Relaxed surfaces of VScO3 (Ibca)

Miller indices refer to the conventional cell with roughly a = 9.6 Å, b = 9.6 Å, c = 9.6 Å. A slab's termination, or an adsorbate's site, needn't be the most stable one. Unless it was free, the lattice is the bulk crystal's, which may come from another functional.

A (111) slab with H added as an adsorbate (HO72Sc24V24, net moment 49 μB), relaxed in r2SCAN+U with the first 40 atoms held:
121
Lattice="13.5407 0 0 -6.7662 11.8425 0 0 0 22.4714" pbc="T T F"
O 5.204 11.187 6.245
O -0.058 2.119 6.315
O -5.223 11.054 6.339
O 6.631 8.216 6.495
O 3.517 1.995 6.641
O 6.496 2.232 6.655
O 10.333 2.385 6.653
O 8.535 4.989 6.669
O 5.169 5.243 6.673
O -1.708 11.316 6.746
O -1.948 4.865 6.777
O 3.675 7.965 6.76
Sc 8.451 2.956 7.037
Sc 6.968 6.293 7.02
V -0.005 0.173 7.093
Sc 10.513 0.407 7.142
V 4.831 3.314 7.108
V 8.157 9.277 7.135
Sc 1.655 2.768 7.157
Sc 5.099 9.39 7.25
Sc 3.164 0.039 7.326
V 6.642 0.425 7.252
V -1.438 3.022 7.344
V -3.4 5.99 7.264
V 3.525 6.149 7.29
Sc -0.354 5.954 7.496
O 1.5 6.867 7.545
O -1.889 7.384 7.495
V 2.066 8.846 7.525
Sc -1.644 9.406 7.503
O 0.383 9.847 7.594
O 8.503 0.867 7.806
O 3.038 4.262 7.797
O 8.702 7.395 7.771
O 3.276 10.348 7.914
O 0.324 4.075 8.037
O -3.653 9.813 8.012
O 12.062 1.073 8.234
O 6.776 10.236 8.22
O 1.513 1.102 8.268
O 5.25 3.188 8.997
O 8.323 3.29 9.006
O 6.632 6.051 9.015
O 6.453 0.282 9.212
O -3.262 5.869 9.279
O 3.629 6.363 9.298
O -1.791 3.463 9.415
O 4.909 8.77 9.415
O 3.671 0.12 9.453
O -0.344 6.2 9.487
O 1.839 8.82 9.509
O -1.525 9.242 9.516
V 8.222 1.284 9.771
Sc 3.606 4.314 9.792
Sc 1.651 6.814 9.76
Sc 8.465 6.885 9.763
V -1.969 7.306 9.784
Sc 0.325 10.196 9.765
V -0.009 4.164 9.989
V 6.762 4.154 9.989
V -3.393 10.074 9.982
V 3.383 10.08 10.005
V 1.947 1.001 10.172
Sc 5.061 1.425 10.203
Sc 11.889 1.507 10.2
Sc 9.917 3.994 10.17
V 5.316 7.034 10.171
Sc 6.432 9.935 10.192
O 0.334 2.133 10.495
O -3.691 8.187 10.533
O -5.258 10.918 10.48
O 4.935 11.334 10.511
O 1.783 4.88 10.6
O 1.827 11.39 10.604
O 9.901 1.946 10.69
O 3.243 2.439 10.704
O 7.079 8.021 10.78
O 6.898 2.257 10.967
O 5.203 5.019 10.977
O 8.276 5.12 10.99
O -1.577 7.177 11.706
O 1.519 7.292 11.764
O 0.038 9.811 11.785
O -0.323 4.255 11.962
O -3.116 10.326 11.976
O 3.462 9.819 12.146
O 4.833 0.897 12.21
O 10.49 4.054 12.186
O 5.006 7.449 12.154
O 6.378 10.253 12.431
O 1.871 0.925 12.507
O 12.049 1.442 12.451
Sc 0.347 2.365 12.474
Sc -5.144 10.744 12.476
V 4.727 11.32 12.486
V 1.447 5.302 12.624
Sc 1.686 10.869 12.634
V 10.001 2.185 12.69
V 3.392 2.315 12.711
V 6.874 7.925 12.733
Sc -3.192 8.259 12.655
Sc -1.7 5.527 12.82
Sc 3.105 7.882 12.808
V -0.056 8.061 12.83
V -1.389 10.839 12.811
Sc 6.558 2.012 12.942
V 8.691 5.003 12.867
Sc 5.095 5.35 12.93
O 9.869 0.369 13.245
O 1.949 3.469 13.188
O 8.478 8.835 13.248
O 8.354 3.068 13.309
O 4.994 3.314 13.307
O 7.019 6.107 13.315
O 3.211 5.948 13.382
O -3.53 6.306 13.389
O 6.905 0.072 13.468
O 0.03 6.256 13.653
O -1.522 9.074 13.656
O 1.584 8.977 13.923
H 1.357 9.016 14.855

A (111) slab with H added as an adsorbate (HO72Sc24V24, net moment 49 μB), relaxed in r2SCAN+U with the first 40 atoms held:
121
Lattice="13.5407 0 0 -6.7662 11.8425 0 0 0 22.4714" pbc="T T F"
O 5.204 11.187 6.245
O -0.058 2.119 6.315
O -5.223 11.054 6.339
O 6.631 8.216 6.495
O 3.517 1.995 6.641
O 6.496 2.232 6.655
O 10.333 2.385 6.653
O 8.535 4.989 6.669
O 5.169 5.243 6.673
O -1.708 11.316 6.746
O -1.948 4.865 6.777
O 3.675 7.965 6.76
Sc 8.451 2.956 7.037
Sc 6.968 6.293 7.02
V -0.005 0.173 7.093
Sc 10.513 0.407 7.142
V 4.831 3.314 7.108
V 8.157 9.277 7.135
Sc 1.655 2.768 7.157
Sc 5.099 9.39 7.25
Sc 3.164 0.039 7.326
V 6.642 0.425 7.252
V -1.438 3.022 7.344
V -3.4 5.99 7.264
V 3.525 6.149 7.29
Sc -0.354 5.954 7.496
O 1.5 6.867 7.545
O -1.889 7.384 7.495
V 2.066 8.846 7.525
Sc -1.644 9.406 7.503
O 0.383 9.847 7.594
O 8.503 0.867 7.806
O 3.038 4.262 7.797
O 8.702 7.395 7.771
O 3.276 10.348 7.914
O 0.324 4.075 8.037
O -3.653 9.813 8.012
O 12.062 1.073 8.234
O 6.776 10.236 8.22
O 1.513 1.102 8.268
O 5.274 3.204 8.998
O 8.279 3.303 9.003
O 6.624 6.048 9.004
O 6.461 0.277 9.222
O -3.269 5.867 9.279
O 3.63 6.365 9.296
O -1.787 3.465 9.415
O 4.836 8.804 9.449
O 3.672 0.122 9.451
O -0.342 6.207 9.485
O 1.882 8.835 9.513
O -1.526 9.24 9.513
V 8.23 1.296 9.78
Sc 3.606 4.313 9.795
Sc 1.646 6.803 9.771
Sc 8.463 6.887 9.762
V -1.978 7.304 9.788
Sc 0.316 10.2 9.766
V -0.012 4.165 9.992
V 6.763 4.157 9.98
V -3.397 10.076 9.988
V 3.382 10.067 9.993
V 1.95 1.007 10.176
Sc 5.062 1.421 10.219
Sc 11.893 1.518 10.2
Sc 9.914 3.993 10.193
V 5.309 7.027 10.168
Sc 6.435 9.933 10.204
O 0.348 2.142 10.483
O -3.7 8.19 10.53
O -5.272 10.922 10.479
O 1.908 11.345 10.54
O 4.868 11.31 10.48
O 9.908 1.932 10.616
O 1.788 4.881 10.593
O 3.253 2.446 10.695
O 7.06 8.024 10.744
O 6.896 2.271 10.949
O 5.232 5.014 10.955
O 8.215 5.12 10.966
O -1.582 7.182 11.7
O 1.51 7.286 11.756
O 0.043 9.812 11.762
O -0.328 4.254 11.957
O 3.433 9.738 12.048
O -3.117 10.338 11.968
O 10.443 4.117 12.149
O 4.998 7.431 12.129
O 4.835 0.902 12.206
O 12.109 1.406 12.431
O 6.371 10.167 12.395
O 1.883 0.927 12.488
Sc 0.358 2.365 12.471
Sc -5.146 10.747 12.477
V 4.709 11.347 12.469
V 1.438 5.298 12.627
Sc 1.725 10.844 12.643
V 10.022 2.129 12.691
V 3.41 2.319 12.71
V 6.848 7.991 12.72
Sc -3.188 8.267 12.661
Sc -1.737 5.52 12.814
Sc 3.099 7.871 12.807
V -0.064 8.057 12.824
V -1.372 10.856 12.796
V 8.66 5.033 12.866
Sc 5.111 5.357 12.931
Sc 6.611 2.046 12.954
O 1.96 3.47 13.187
O 8.483 8.847 13.243
O 9.926 0.202 13.343
O 8.285 3.173 13.328
O 5.002 3.323 13.29
O 6.998 6.158 13.318
O 6.93 0.079 13.428
O 3.211 5.927 13.353
O -3.537 6.345 13.385
O 0.021 6.257 13.642
O -1.51 9.089 13.646
O 1.585 8.977 13.917
H 1.361 9.032 14.849

A (111) slab with H added as an adsorbate (HO72Sc24V24, net moment 49 μB), relaxed in r2SCAN+U with the first 40 atoms held:
121
Lattice="13.5407 0 0 -6.7662 11.8425 0 0 0 22.4714" pbc="T T F"
O 5.204 11.187 6.245
O -0.058 2.119 6.315
O -5.223 11.054 6.339
O 6.631 8.216 6.495
O 3.517 1.995 6.641
O 6.496 2.232 6.655
O 10.333 2.385 6.653
O 8.535 4.989 6.669
O 5.169 5.243 6.673
O -1.708 11.316 6.746
O -1.948 4.865 6.777
O 3.675 7.965 6.76
Sc 8.451 2.956 7.037
Sc 6.968 6.293 7.02
V -0.005 0.173 7.093
Sc 10.513 0.407 7.142
V 4.831 3.314 7.108
V 8.157 9.277 7.135
Sc 1.655 2.768 7.157
Sc 5.099 9.39 7.25
Sc 3.164 0.039 7.326
V 6.642 0.425 7.252
V -1.438 3.022 7.344
V -3.4 5.99 7.264
V 3.525 6.149 7.29
Sc -0.354 5.954 7.496
O 1.5 6.867 7.545
O -1.889 7.384 7.495
V 2.066 8.846 7.525
Sc -1.644 9.406 7.503
O 0.383 9.847 7.594
O 8.503 0.867 7.806
O 3.038 4.262 7.797
O 8.702 7.395 7.771
O 3.276 10.348 7.914
O 0.324 4.075 8.037
O -3.653 9.813 8.012
O 12.062 1.073 8.234
O 6.776 10.236 8.22
O 1.513 1.102 8.268
O 5.277 3.204 8.997
O 8.279 3.305 9.002
O 6.624 6.051 9.005
O 6.459 0.284 9.218
O -3.263 5.872 9.284
O 3.626 6.364 9.299
O -1.788 3.47 9.418
O 4.84 8.805 9.445
O 3.673 0.124 9.452
O -0.345 6.196 9.484
O 1.877 8.827 9.524
O -1.525 9.232 9.512
V 8.233 1.285 9.786
Sc 3.624 4.31 9.784
Sc 1.64 6.804 9.764
Sc 8.463 6.893 9.762
V -1.963 7.303 9.805
Sc 0.319 10.217 9.766
V -0.02 4.159 9.987
V 6.765 4.161 9.981
V -3.392 10.077 9.994
V 3.381 10.078 9.992
V 1.951 1.009 10.176
Sc 5.065 1.423 10.215
Sc 11.889 1.515 10.203
Sc 9.905 3.992 10.179
V 5.302 7.037 10.181
Sc 6.434 9.934 10.201
O 0.345 2.15 10.484
O -3.681 8.182 10.545
O -5.273 10.925 10.474
O 1.918 11.343 10.523
O 4.879 11.317 10.473
O 9.91 1.94 10.622
O 1.793 4.86 10.581
O 3.255 2.45 10.695
O 7.064 8.028 10.745
O 6.897 2.272 10.951
O 5.234 5.012 10.957
O 8.216 5.123 10.963
O -1.514 7.182 11.739
O -0.032 9.926 11.743
O 1.419 7.192 11.759
O -0.3 4.286 11.982
O 3.457 9.748 12.018
O -3.131 10.351 11.964
O 10.449 4.133 12.139
O 4.988 7.428 12.133
O 4.822 0.919 12.208
O 12.111 1.408 12.432
O 6.369 10.159 12.396
O 1.88 0.927 12.481
Sc 0.359 2.357 12.473
Sc -5.147 10.746 12.474
V 4.701 11.342 12.463
V 1.517 5.239 12.553
V 10.028 2.127 12.698
V 3.427 2.31 12.713
V 6.83 8.012 12.72
Sc -3.183 8.29 12.66
Sc 1.708 10.775 12.717
Sc -1.783 5.505 12.798
Sc 3.003 7.912 12.799
V -0.029 8.206 12.833
V -1.381 10.914 12.834
V 8.643 5.045 12.867
Sc 5.106 5.381 12.927
Sc 6.618 2.062 12.959
O 1.96 3.446 13.21
O -5.054 8.847 13.243
O 9.922 0.198 13.326
O 8.29 3.19 13.328
O 4.994 3.337 13.29
O 3.183 5.925 13.345
O 6.997 6.162 13.317
O -3.53 6.35 13.383
O 6.918 0.115 13.454
O -1.546 9.122 13.639
O 1.526 8.946 13.72
O 0.04 6.198 13.829
H 0.302 6.301 14.748

A (111) slab with H added as an adsorbate (HO72Sc24V24, net moment 49 μB), relaxed in r2SCAN+U with the first 40 atoms held:
121
Lattice="13.5407 0 0 -6.7662 11.8425 0 0 0 22.4714" pbc="T T F"
O 5.204 11.187 6.245
O -0.058 2.119 6.315
O -5.223 11.054 6.339
O 6.631 8.216 6.495
O 3.517 1.995 6.641
O 6.496 2.232 6.655
O 10.333 2.385 6.653
O 8.535 4.989 6.669
O 5.169 5.243 6.673
O -1.708 11.316 6.746
O -1.948 4.865 6.777
O 3.675 7.965 6.76
Sc 8.451 2.956 7.037
Sc 6.968 6.293 7.02
V -0.005 0.173 7.093
Sc 10.513 0.407 7.142
V 4.831 3.314 7.108
V 8.157 9.277 7.135
Sc 1.655 2.768 7.157
Sc 5.099 9.39 7.25
Sc 3.164 0.039 7.326
V 6.642 0.425 7.252
V -1.438 3.022 7.344
V -3.4 5.99 7.264
V 3.525 6.149 7.29
Sc -0.354 5.954 7.496
O 1.5 6.867 7.545
O -1.889 7.384 7.495
V 2.066 8.846 7.525
Sc -1.644 9.406 7.503
O 0.383 9.847 7.594
O 8.503 0.867 7.806
O 3.038 4.262 7.797
O 8.702 7.395 7.771
O 3.276 10.348 7.914
O 0.324 4.075 8.037
O -3.653 9.813 8.012
O 12.062 1.073 8.234
O 6.776 10.236 8.22
O 1.513 1.102 8.268
O 5.195 3.138 8.992
O 8.377 3.265 8.996
O 6.61 6.108 9.02
O 6.462 0.278 9.215
O -3.248 5.881 9.272
O 3.622 6.377 9.292
O -1.791 3.467 9.422
O 3.674 0.123 9.455
O -0.344 6.194 9.485
O 1.885 8.833 9.53
O 4.835 8.82 9.468
O -1.52 9.234 9.513
V 8.233 1.283 9.777
Sc 3.637 4.302 9.785
Sc 1.649 6.802 9.756
Sc 8.458 6.894 9.77
V -1.961 7.302 9.795
Sc 0.318 10.219 9.752
V -0.017 4.157 9.982
V 6.765 4.164 10.001
V -3.39 10.08 9.985
V 3.383 10.083 9.989
V 1.953 1.013 10.171
Sc 5.066 1.434 10.198
Sc 11.879 1.523 10.198
Sc 9.895 4.005 10.161
V 5.299 7.042 10.195
Sc 6.442 9.951 10.202
O 0.326 2.136 10.499
O -3.676 8.186 10.546
O -5.258 10.925 10.469
O 1.917 11.342 10.53
O 4.875 11.327 10.466
O 1.786 4.863 10.582
O 9.902 1.946 10.703
O 3.234 2.441 10.722
O 7.059 8.045 10.779
O 6.915 2.212 10.972
O 5.14 5.067 10.994
O 8.35 5.184 11.004
O -1.51 7.183 11.739
O -0.034 9.942 11.745
O 1.429 7.207 11.759
O -0.295 4.29 11.984
O -3.129 10.347 11.969
O 3.479 9.82 12.073
O 4.811 0.92 12.226
O 10.511 4.055 12.199
O 5 7.473 12.205
O 12.036 1.454 12.446
O 6.375 10.317 12.395
O 1.864 0.932 12.506
Sc 0.346 2.359 12.479
V 1.519 5.245 12.543
Sc -5.139 10.755 12.473
V 4.701 11.316 12.458
Sc -3.19 8.285 12.649
V 10.007 2.166 12.7
V 3.408 2.308 12.726
V 6.868 7.907 12.74
Sc 1.664 10.798 12.7
Sc -1.752 5.515 12.803
Sc 3.007 7.919 12.812
V -0.027 8.213 12.827
V -1.403 10.908 12.841
Sc 6.565 2.033 12.944
V 8.689 5.002 12.87
Sc 5.077 5.375 12.933
O 9.856 0.353 13.232
O 1.94 3.45 13.217
O 8.473 8.845 13.24
O 8.366 3.075 13.315
O 4.983 3.33 13.314
O 7.02 6.103 13.327
O 3.162 5.948 13.372
O -3.519 6.327 13.383
O 6.899 0.106 13.483
O -1.549 9.113 13.636
O 1.526 8.972 13.711
O 0.044 6.212 13.831
H 0.312 6.312 14.748
